Relaxed surfaces of Zr3Sc2Ge4 (Pnma)

Miller indices refer to the conventional cell with roughly a = 7.0 Å, b = 13.8 Å, c = 7.3 Å. A slab's termination, or an adsorbate's site, needn't be the most stable one. Unless it was free, the lattice is the bulk crystal's, which may come from another functional.

A (010) slab (16 Ge, 8 Sc and 12 Zr atoms), relaxed in RPBE:
36
Lattice="7.2485 0 0 0 7.3236 0 0 0 27.6531" pbc="T T F"
Ge 5.053 0.075 7.534
Ge 1.428 3.587 7.534
Sc 3.792 4.958 8.399
Sc 0.168 6.027 8.399
Zr 2.76 1.325 8.49
Zr 6.385 2.336 8.49
Ge 0.533 0.897 10.324
Ge 4.157 2.765 10.324
Zr 1.442 3.668 10.41
Ge 6.029 4.663 10.37
Ge 2.405 6.323 10.37
Zr 5.066 7.318 10.41
Zr 2.687 1.231 12.133
Zr 6.311 2.431 12.133
Sc 3.822 4.955 12.416
Sc 0.198 6.03 12.416
Ge 5.163 0.216 13.249
Ge 1.538 3.446 13.249
Ge 5.71 3.878 14.404
Ge 2.086 7.108 14.404
Sc 7.051 1.294 15.237
Sc 3.426 2.368 15.237
Zr 0.937 4.893 15.52
Zr 4.561 6.092 15.52
Zr 2.182 0.006 17.243
Zr 5.807 3.656 17.243
Ge 4.844 1.001 17.283
Ge 1.219 2.661 17.283
Ge 3.091 4.559 17.329
Ge 6.716 6.427 17.329
Zr 0.864 4.987 19.163
Zr 4.488 5.998 19.163
Sc 7.081 1.296 19.254
Sc 3.457 2.365 19.254
Ge 5.82 3.737 20.119
Ge 2.196 7.248 20.119

A (010) slab with CO added as an adsorbate (1 C, 16 Ge, 1 O, 8 Sc and 12 Zr atoms), relaxed in RPBE with the first 18 atoms held:
38
Lattice="7.2485 0 0 0 7.3236 0 0 0 27.6531" pbc="T T F"
Ge 5.053 0.075 6.284
Ge 1.428 3.587 6.284
Sc 3.792 4.958 7.149
Sc 0.168 6.027 7.149
Zr 2.76 1.325 7.24
Zr 6.385 2.336 7.24
Ge 0.533 0.897 9.074
Ge 4.157 2.765 9.074
Ge 6.029 4.663 9.12
Ge 2.405 6.323 9.12
Zr 1.442 3.668 9.16
Zr 5.066 7.318 9.16
Zr 2.687 1.231 10.883
Zr 6.311 2.431 10.883
Sc 3.822 4.955 11.166
Sc 0.198 6.03 11.166
Ge 5.163 0.216 11.999
Ge 1.538 3.446 11.999
Ge 5.72 3.884 13.152
Ge 2.092 7.103 13.15
Sc 7.07 1.303 13.979
Sc 3.429 2.381 13.99
Zr 0.973 4.871 14.273
Zr 4.55 6.085 14.253
Zr 2.192 0.013 16.01
Ge 4.856 1.012 16.031
Zr 5.811 3.675 16.01
Ge 6.73 6.456 15.964
Ge 1.212 2.663 16.055
Ge 3.102 4.572 16.093
Zr 4.615 6.077 17.918
Sc 3.436 2.424 17.991
Zr 0.798 5.091 17.978
Sc 7.038 1.208 18.079
Ge 2.25 0.031 18.836
Ge 5.769 3.699 18.882
C 6.701 6.21 19.184
O 5.919 7.132 19.598

A (010) slab with CO added as an adsorbate (1 C, 16 Ge, 1 O, 8 Sc and 12 Zr atoms), relaxed in RPBE with the first 18 atoms held:
38
Lattice="7.2485 0 0 0 7.3236 0 0 0 27.6531" pbc="T T F"
Ge 5.053 0.075 6.284
Ge 1.428 3.587 6.284
Sc 3.792 4.958 7.149
Sc 0.168 6.027 7.149
Zr 2.76 1.325 7.24
Zr 6.385 2.336 7.24
Ge 0.533 0.897 9.074
Ge 4.157 2.765 9.074
Ge 6.029 4.663 9.12
Ge 2.405 6.323 9.12
Zr 1.442 3.668 9.16
Zr 5.066 7.318 9.16
Zr 2.687 1.231 10.883
Zr 6.311 2.431 10.883
Sc 3.822 4.955 11.166
Sc 0.198 6.03 11.166
Ge 5.163 0.216 11.999
Ge 1.538 3.446 11.999
Ge 2.101 7.097 13.149
Ge 5.729 3.886 13.16
Sc 7.069 1.293 13.986
Sc 3.433 2.377 13.986
Zr 0.961 4.887 14.274
Zr 4.576 6.097 14.277
Zr 2.205 0.021 16.003
Ge 4.871 1.025 15.986
Zr 5.832 3.659 16.017
Ge 6.751 6.449 16.026
Ge 1.234 2.662 16.064
Ge 3.108 4.544 16.075
Zr 0.892 5.027 17.89
Zr 4.591 6.089 17.926
Sc 3.499 2.358 17.985
Sc 7.048 1.227 18.191
Ge 5.873 3.798 18.837
Ge 2.219 7.264 18.847
C 5.469 7.27 19.513
O 6.036 0.704 20.261
